Relaxed structures from a DFT study of interstitial O near the interface of amorphous HfO2 on amorphous InGaZn4O7

They can include metastable forms and reference structures, such as a clean host or a free molecule. Learned potentials proposed many of the starting structures, and made any amorphous part.

A periodic cell (Ga22Hf80In22O315Zn88, charge -2), relaxed in HSE06:
527
Lattice="11 11 0 -11 11 0 0 0 26.5684" pbc="T T T"
O 4.384 8.595 0.112
O -6.646 8.666 0.122
O 2.938 6.517 0.593
O -0.001 7.181 0.611
O 2.922 17.52 0.632
O -0.031 18.16 0.603
In 1.52 2.56 0.812
In 1.485 13.526 0.837
O -4.225 8.984 0.859
O -1.308 9.529 0.934
O -1.303 20.549 0.942
O 6.742 9.004 0.953
Zn 0.141 10.813 1.02
Zn 0.158 21.837 1.037
Zn -3.66 7.113 1.113
Zn -3.682 18.144 1.14
O -4.851 5.565 1.347
O -4.863 16.58 1.276
O 1.348 4.514 1.4
Zn -8.193 8.41 1.385
Zn 2.83 8.387 1.354
Zn -5.099 12.822 1.367
Zn 5.885 12.793 1.392
O 1.297 15.491 1.447
O 1.825 9.972 1.516
In -3.04 10.544 1.538
O -5.828 11.001 1.522
O -9.182 9.989 1.592
In 7.954 10.538 1.602
O 5.114 10.99 1.569
Zn 4.38 6.066 1.913
Zn 4.385 17.055 1.925
O -0.116 1.635 2.01
O -0.128 12.612 2.006
Zn -0.832 7.959 2.208
Zn -7.675 11.082 2.151
Zn 3.275 11.067 2.194
Zn -0.827 18.966 2.217
O -3.186 12.452 2.291
Zn -5.453 9.178 2.443
O 7.815 12.444 2.352
O -8.356 12.894 2.442
Zn 5.505 9.174 2.531
O 2.621 12.891 2.476
O -5.573 14.227 2.59
O 5.405 14.22 2.595
Zn -4.085 15.4 2.65
O -2.113 4.129 2.71
Zn -4.093 4.375 2.717
Ga -1.695 13.377 2.738
O -2.101 15.139 2.653
Ga -1.685 2.372 2.768
O -2.573 7.245 2.796
O -6.762 7.851 2.816
O -2.569 18.259 2.799
O 4.2 7.831 2.852
Zn 1.473 5.177 3.155
Zn 1.479 16.187 3.199
O -3.945 9.952 3.546
O 3.459 5.434 3.581
O 7.033 9.96 3.606
O 3.457 16.469 3.618
Zn 1.001 1.852 3.696
O 0.116 6.471 3.705
Zn 0.981 12.871 3.715
In -7.253 14.233 3.706
In 3.741 14.232 3.732
O 0.12 17.5 3.682
O -0.73 9.149 3.941
O -7.009 10.574 4.003
O 3.973 10.599 4.047
O -0.725 20.163 3.962
In -1.961 5.708 4.14
In -1.954 16.698 4.11
O 1.731 3.54 4.406
Zn -2.79 8.667 4.415
Zn 8.208 8.667 4.429
Zn -5.207 11.226 4.365
Zn 5.774 11.259 4.395
O 1.737 14.55 4.429
O -1.028 1.876 4.506
O -1.032 12.882 4.475
Ga 3.706 18.138 4.5
O -3.918 4.889 4.643
Ga 3.624 7.07 4.552
O 2.184 8.354 4.604
O -3.909 15.876 4.582
O 2.213 19.333 4.643
Zn -0.848 10.941 4.698
Zn 10.138 10.944 4.74
Ga 0.406 7.928 4.795
Ga 0.42 18.932 4.8
O -6 13.065 5.019
O -9.711 11.315 5.097
O 1.274 11.31 5.096
O 5.008 13.102 5.059
Ga -8.254 10.042 5.171
Ga 2.726 10.03 5.191
Zn -4.64 14.354 5.435
Zn 6.365 14.38 5.523
O -2.722 7.199 5.689
O -5.942 7.409 5.691
O 5.045 7.398 5.671
O -2.733 18.181 5.665
O -0.979 15.934 5.845
Zn 1.029 4.685 5.875
O -0.975 4.957 5.885
Zn 1.013 15.645 5.927
Zn -4.483 17.143 6.033
Zn -1.44 3.052 6.098
Zn -4.474 6.159 6.106
O -2.077 10.442 6.095
O 8.9 10.429 6.137
Zn -1.44 14.039 6.077
O 2.36 6.082 6.245
O -4.945 10.847 6.36
O 6.007 10.864 6.391
O 2.267 17.008 6.433
O 0.086 7.929 6.597
O 0.042 18.913 6.587
Ga 1.187 1.348 6.653
Zn 5.369 8.987 6.733
Zn -6.33 12.251 6.739
Ga 1.198 12.318 6.667
O -3.231 13.426 6.704
Zn -5.638 9.004 6.768
Zn 4.676 12.32 6.789
O 7.767 13.422 6.757
O -5.614 15.524 6.837
O 0.455 2.987 6.906
O 3.293 9.493 6.898
O -7.637 9.601 6.875
O 0.443 13.945 6.929
O 5.372 15.535 6.925
Ga -3.297 11.52 6.956
Ga 7.678 11.51 6.967
In -1.532 6.564 7.346
In -1.543 17.541 7.307
Zn 3.719 5.285 7.396
Zn -0.851 9.567 7.359
O 2.865 12.117 7.422
O -8.153 12.161 7.429
Zn -0.825 20.553 7.379
Zn 2.001 7.647 7.537
Zn 3.693 16.267 7.512
O 0.119 0.285 7.717
Zn 1.867 18.51 7.675
O 0.211 11.208 7.751
O -3.352 5.532 8.033
O -3.338 16.5 7.963
O 6.361 8.335 8.329
O -4.659 8.343 8.366
O -5.697 12.994 8.422
In -4.391 14.641 8.362
Ga -8.355 10.433 8.459
Ga 2.674 10.434 8.496
O 5.256 13.03 8.525
In 6.59 14.672 8.459
Zn 0.655 3.886 8.692
O -1.605 8.371 8.743
O -3.081 11.256 8.735
Zn 0.663 14.867 8.723
O -0.3 16.56 8.713
O 2.628 4.122 8.791
O -0.288 5.582 8.76
O 3.538 6.871 8.788
O 7.684 11.252 8.775
O -1.617 19.385 8.766
O 1.434 20.06 8.815
O 1.538 9.016 8.908
O 2.626 15.105 8.944
O 3.487 17.867 8.892
Zn -7.678 13.339 9.142
Zn 3.342 13.322 9.252
Zn 4.647 8.341 9.421
Ga 0.225 0.915 9.452
Zn -6.371 8.33 9.48
Ga 0.302 11.886 9.471
O -6.853 10.209 9.611
O 4.226 10.231 9.606
Zn 5.756 11.535 9.639
In -4.236 17.446 9.559
In -4.231 6.471 9.661
O -0.293 2.601 9.806
In 7.703 9.336 9.817
In -3.317 9.379 9.767
O -8.981 11.737 9.837
Zn -5.439 11.676 9.802
O -0.273 13.553 9.804
O 2.101 11.742 9.865
O -5.615 15.881 9.963
O 5.388 15.89 10.062
In 3.34 5.468 10.335
In -0.06 8.878 10.267
O -3.617 14.118 10.347
In -0.079 19.947 10.311
O -0.756 10.814 10.44
O 10.09 10.885 10.412
Zn -2.749 12.346 10.387
O 7.391 14.104 10.426
Ga -0.724 16.906 10.444
Ga -0.696 5.897 10.496
Zn 8.263 12.326 10.496
In 3.334 16.482 10.478
O 6.081 7.961 10.813
O -2.54 6.11 10.907
O -4.962 7.99 10.874
O -6.806 12.955 10.89
O -2.568 17.111 10.85
O -4.134 10.981 11.027
O 0.514 18.113 11.028
O 6.905 10.969 11.132
O 4.112 13.056 11.083
O 0.492 7.124 11.163
Zn -5.418 14.329 11.286
Zn 5.595 14.332 11.388
O -2.108 8.886 11.462
In -7.733 10.904 11.505
O -2.067 19.854 11.506
In 3.383 10.928 11.571
Zn -2.59 15.259 11.605
Zn -2.57 4.265 11.657
O -0.587 15.528 11.68
Zn -0.223 2.631 11.758
O -0.553 4.552 11.761
Zn -0.244 13.596 11.767
O 2.425 4.435 11.888
O -9.471 9.748 11.905
O 3.715 6.869 12.004
O 1.681 9.774 12.034
O 2.308 15.574 12.076
O 3.702 17.915 12.056
Zn -1.507 10.602 12.239
O -1.933 12.564 12.246
Zn 2.017 18.895 12.159
Zn 2.059 7.917 12.294
Zn 9.396 10.587 12.308
O 9.106 12.578 12.349
Zn -8.214 13.611 12.413
Zn 2.724 13.631 12.375
Ga 5.188 7.9 12.503
Zn -2.72 18.357 12.545
Zn -2.66 7.425 12.575
Ga -5.843 7.929 12.606
O -6.302 9.741 12.615
O 4.761 9.669 12.605
Zn -4.582 10.718 12.892
O 1.021 12.795 12.948
O 1.012 1.825 12.956
Zn 6.39 10.771 13.011
O -5.915 14.9 13.072
Zn 0.527 16.388 13.077
Zn 0.319 5.559 13.224
O 5.154 15.004 13.18
Zn 3.488 5.193 13.332
O -7.369 11.993 13.31
O -4.418 7.018 13.395
O 6.505 6.978 13.399
O 3.769 11.845 13.495
O -2.889 15.05 13.501
O -2.813 4.119 13.566
Zn 3.461 16.035 13.649
Zn -9.951 10.773 13.692
O -4.459 12.533 13.727
Zn 1.118 10.764 13.761
O 6.611 12.621 13.845
Ga -2.749 13.231 13.825
O -1.46 17.611 13.842
O 1.369 18.05 13.761
Zn -4.493 5.099 13.95
O -1.401 6.691 13.921
O 1.45 7.029 13.888
O -0.774 9.928 13.872
Ga 8.338 13.301 13.925
O -0.81 20.921 13.949
Zn -4.612 15.981 13.997
O -3.812 9.554 14.267
O 7.255 9.55 14.274
Zn -0.136 8.141 14.426
O 2.937 14.133 14.361
Zn -0.27 19.041 14.374
Zn -6.906 10.203 14.583
Hf -6.216 13.159 14.577
O -0.113 15.185 14.594
O 2.869 3.111 14.681
O -0.125 4.313 14.716
O -6.447 8.118 14.667
Zn 4.033 10.159 14.661
Hf 4.815 13.226 14.666
O -8.761 9.622 14.783
O 4.522 8.205 14.872
Hf 0.887 2.539 14.962
O 2.186 9.555 15.033
Hf 1.118 13.622 14.965
O 3.406 5.671 15.137
O -1.705 12.479 15.143
O -1.428 1.79 15.219
Hf -1.763 16.209 15.312
Hf -1.74 5.316 15.447
Hf -2.235 10.302 15.367
O 3.058 16.698 15.44
Hf 2.588 18.665 15.381
Hf -4.492 7.847 15.528
Hf 6.505 7.83 15.508
Hf 8.791 10.171 15.497
O -9.981 11.683 15.533
O -3.763 16.856 15.547
O -3.768 5.911 15.614
O 1.042 11.777 15.566
Hf 2.626 7.472 15.716
O -5.784 14.664 15.848
O -6.248 11.603 15.918
O 4.781 11.743 16.022
O 5.028 14.757 16.046
O -2.526 8.332 16.124
O -2.848 3.813 16.242
O 0.651 7.864 16.248
O -2.851 14.709 16.158
O 0.681 18.902 16.151
O -2.462 19.279 16.156
O -3.471 11.411 16.541
O 7.668 11.54 16.477
Hf 3.246 4.31 16.623
O -0.706 9.963 16.572
O 1.533 3.167 16.775
O 1.788 14.277 16.783
O -0.686 20.937 16.773
Hf -9.626 10.214 16.901
Hf 1.352 10.206 16.918
O -5.669 6.562 17.003
O 5.496 6.694 17.016
O -5.13 9.08 17.026
O 6.089 9.281 16.954
O -1.196 16.986 17.041
O -8.025 8.764 17.092
Hf 3.311 15.615 17.149
O -1.245 6.045 17.247
Hf -2.324 13.062 17.19
Hf 8.765 13.143 17.219
O 2.972 8.724 17.344
Hf -4.483 15.7 17.297
Hf -4.483 4.708 17.355
O 2.459 5.987 17.446
Hf -0.915 8.058 17.503
Hf 5.914 11.213 17.624
Hf -0.777 18.928 17.571
Hf -5.179 11.057 17.653
O -0.803 14.469 17.992
O -9.128 11.691 18.109
O 1.904 11.708 18.081
O -0.859 3.515 18.17
Hf -6.547 7.915 18.185
Hf 4.769 8.147 18.196
O -6.358 15.249 18.214
O -0.885 1.028 18.311
O -0.921 12.01 18.282
O -3.856 13.801 18.256
O 7.158 13.795 18.253
O 2.92 17.248 18.331
Hf 0.841 13.285 18.506
O 4.815 15.276 18.507
Hf 0.833 2.316 18.568
O -3.334 16.619 18.606
O -3.449 5.757 18.744
O 0.274 9.418 18.669
O 0.649 20.173 18.658
O 4.702 10.108 18.847
O -2.291 8.677 18.928
O -6.34 9.894 18.961
O -3.589 11.251 19.02
O 7.453 11.28 19.024
O 2.204 3.811 19.129
O -5.97 12.479 19.138
Hf -1.492 16.064 19.125
O -2.034 19.704 19.061
O 2.241 14.823 19.181
O 0.125 17.62 19.167
Hf -1.611 5.071 19.286
O 5.083 12.585 19.26
O 0.458 6.927 19.363
Hf 2.176 5.867 19.514
O 3.873 6.912 19.535
Hf -1.7 10.615 19.583
Hf 9.302 10.704 19.619
O 6.025 7.938 19.835
O -5.431 7.439 19.86
Hf -6.893 14.267 19.944
Hf 4.107 14.263 20.108
Hf 1.747 16.684 20.066
Hf -3.412 7.759 20.322
Hf -3.862 12.997 20.272
Hf 7.071 13.006 20.29
O -2.392 14.571 20.313
O -2.577 3.635 20.402
Hf 7.828 7.893 20.54
Hf 0.948 8.759 20.465
Hf -6.683 11.035 20.543
Hf 4.297 11.009 20.538
O 0.546 12.975 20.504
Hf 1.107 19.931 20.527
O 0.458 2.067 20.569
O 2.337 10.31 20.588
O -8.627 10.437 20.7
O 2.656 18.575 20.671
O -0.108 15.625 20.756
O -0.383 4.649 20.899
O -2.09 6.477 20.895
O -2.104 12.114 20.853
O 8.857 12.19 20.876
O -2.072 17.301 20.906
O -5.189 14.423 20.995
O 3.343 4.867 21.13
O -0.236 10.34 21.077
O 3.248 12.687 21.148
O -7.735 12.771 21.057
O -0.186 21.44 21.06
O 5.804 14.44 21.15
O 3.461 15.981 21.204
O 2.395 7.624 21.257
O -2.753 9.532 21.297
O 8.346 9.663 21.413
O -4.91 11.562 21.44
Hf 4.631 7.398 21.473
O 6.075 11.573 21.466
Hf -1.171 2.811 21.644
Hf -1.07 13.722 21.561
Hf -6.369 7.413 21.697
O 4.693 9.472 21.831
Hf 1.516 11.717 21.835
O -6.306 9.465 21.857
Hf -9.476 11.92 21.879
O -0.126 18.952 22.039
O -0.175 7.949 22.122
O -4.343 7.975 22.2
O 5.73 5.864 22.253
O 6.719 8.059 22.314
O 1.333 16.924 22.334
Hf -0.83 16.856 22.415
Hf -0.852 5.91 22.476
O 1.201 5.768 22.574
O -3.242 13.587 22.627
O -5.381 5.903 22.693
Hf -4.43 10.053 22.691
Hf 6.511 10.105 22.78
O 7.801 13.583 22.762
O 1.573 3.005 22.902
Hf -1.099 9.861 22.936
Hf 9.908 9.985 22.944
Hf -4.584 15.136 22.876
Hf 2.736 4.541 23.028
O -9.613 9.699 22.993
O 1.359 9.762 22.997
O -0.209 12.164 22.972
O 1.662 14.223 22.97
Hf 6.462 15.107 22.989
O -0.227 1.11 23.074
Hf 2.873 15.655 23.148
O -0.782 14.928 23.198
O -0.823 3.921 23.337
O 3.705 7.285 23.328
Hf 1.638 7.643 23.302
O -2.818 5.534 23.406
O -2.755 16.569 23.446
O 3.494 18.373 23.369
O -2.753 10.914 23.548
Hf 1.451 18.688 23.474
O 8.231 10.942 23.646
O -6.458 14.506 23.567
O -8.414 11.828 23.664
O 2.403 11.931 23.736
O 4.554 14.494 23.651
O -2.214 8.315 23.865
O -2.13 19.365 23.873
Hf -3.926 7.113 24.146
Hf 7.159 7.173 24.151
O -5.318 11.626 24.241
O 5.667 11.627 24.266
O -4.997 8.928 24.497
Hf 0.437 13.502 24.507
O -0.06 17.761 24.549
Hf 0.344 2.536 24.57
O -0.004 6.799 24.586
O 6.042 8.96 24.575
Hf -3.309 12.556 24.596
Hf 7.673 12.555 24.708
O 2.517 5.662 24.814
Hf -6.964 12.908 24.816
O 2.417 16.727 24.842
O -0.296 9.754 24.87
Hf 3.991 12.885 24.86
O -3.888 14.612 24.908
Zn -1.951 15.193 24.869
O -0.248 20.779 24.872
Zn -1.971 4.239 24.992
Hf 1.775 10.426 24.957
Hf -9.177 10.476 24.951
O 7.11 14.649 25.009
O 5.639 6.108 25.119
O 2.221 8.449 25.137
O -1.536 13.137 25.12
O -1.568 2.133 25.274
O -5.442 6.178 25.303
O 2.116 19.481 25.268
Hf -7.132 7.222 25.448
Hf 3.935 7.159 25.374
O 2.304 2.922 25.464
O 2.326 13.948 25.551
Hf -1.146 8.101 25.685
O -0.091 15.16 25.727
Hf -1.139 19.166 25.707
O -0.093 4.186 25.794
O -7.382 11.093 25.832
O 3.595 11.052 25.803
O -2.793 6.935 25.933
O 0.821 0.93 26.043
Hf -5.483 10.236 26.047
O 0.799 11.925 26.038
O -2.803 18.076 25.971
Hf 5.483 10.209 26.112
Zn -5.124 15.434 26.209
Hf 1.096 5.725 26.323
O -3.779 11.465 26.309
Zn 5.83 15.434 26.292
O 7.172 11.473 26.398
O 5.024 13.639 26.39
O -5.968 13.664 26.371
Hf 1.045 16.669 26.386
